Relaxed crystal structures

Li3PrSb2 (P-3m1), relaxed in r2SCAN:
{"group": "P-3m1", "cell": {"a": 4.609, "c": 7.399}, "sites": [["Li", "1a", 0, 0, 0], ["Li", "2d", "1/3", "2/3", 0.1442], ["Pr", "1b", 0, 0, 0.5], ["Sb", "2d", "1/3", "2/3", 0.7572]]}

LiRu2Sb (Fm-3m), relaxed in r2SCAN:
{"group": "Fm-3m", "cell": {"a": 6.131}, "sites": [["Sb", "4a", 0, 0, 0], ["Li", "4b", 0.5, 0.5, 0.5], ["Ru", "8c", 0.25, 0.25, 0.25]]}

LiIrSb (P4/nmm), relaxed in r2SCAN:
{"group": "P4/nmm", "origin": 2, "cell": {"a": 4.156, "c": 6.387}, "sites": [["Ir", "2a", 0.75, 0.25, 0], ["Sb", "2c", 0.25, 0.25, 0.2577], ["Li", "2c", 0.25, 0.25, 0.7157]]}
